Relaxed structures from a DFT study of these cases:
- bulk tetragonal (P4mm) BaTiO3; stress-free
- bulk CsCl-type IrAl; stress-free
- a shorted capacitor of tetragonal (P4mm) BaTiO3 (001) between Ir-ended IrAl(001) electrodes; 17 cation planes thick, ending in BaO, CsCl-type IrAl strained to fit the film, abrupt single-domain model

They can include metastable forms, forms that only their symmetry keeps from distorting, and reference structures, such as a clean host or a free molecule. Many lattices were held, and may come from another functional. Learned potentials proposed many of the starting structures, and made any amorphous part.

A periodic stack of film and electrode (6 Al, 9 Ba, 8 Ir, 25 O and 8 Ti atoms), relaxed in r2SCAN+rVV10 with its third lattice vector free:
56
Lattice="3.9652 0 0 0 3.9652 0 0 0 48.2602" pbc="T T T"
O 1.983 0 1.88
O 0 1.983 1.88
Ti 1.983 1.983 2.052
O 1.983 1.983 3.854
Ba 0 0 4.033
O 1.983 0 5.973
O 0 1.983 5.973
Ti 1.983 1.983 6.15
O 1.983 1.983 7.961
Ba 0 0 8.131
O 1.983 0 10.073
O 0 1.983 10.073
Ti 1.983 1.983 10.247
O 1.983 1.983 12.059
Ba 0 0 12.229
O 1.983 0 14.169
O 0 1.983 14.169
Ti 1.983 1.983 14.344
O 1.983 1.983 16.155
Ba 0 0 16.324
O 1.983 0 18.26
O 0 1.983 18.26
Ti 1.983 1.983 18.433
O 1.983 1.983 20.244
Ba 0 0 20.414
O 1.983 0 22.349
O 0 1.983 22.349
Ti 1.983 1.983 22.522
O 1.983 1.983 24.332
Ba 0 0 24.504
O 1.983 0 26.443
O 0 1.983 26.443
Ti 1.983 1.983 26.615
O 1.983 1.983 28.424
Ba 0 0 28.603
O 1.983 0 30.566
O 0 1.983 30.566
Ti 1.983 1.983 30.729
O 1.983 1.983 32.512
Ba 0 0 32.712
Ir 0 0 35.882
Ir 1.983 1.983 35.874
Al 1.983 0 37.446
Al 0 1.983 37.446
Ir 0 0 39.144
Ir 1.983 1.983 39.176
Al 1.983 0 40.758
Al 0 1.983 40.758
Ir 0 0 42.36
Ir 1.983 1.983 42.419
Al 1.983 0 44.022
Al 0 1.983 44.022
Ir 0 0 45.452
Ir 1.983 1.983 45.679
O 1.983 1.983 47.734
Ba 0 0 48.254
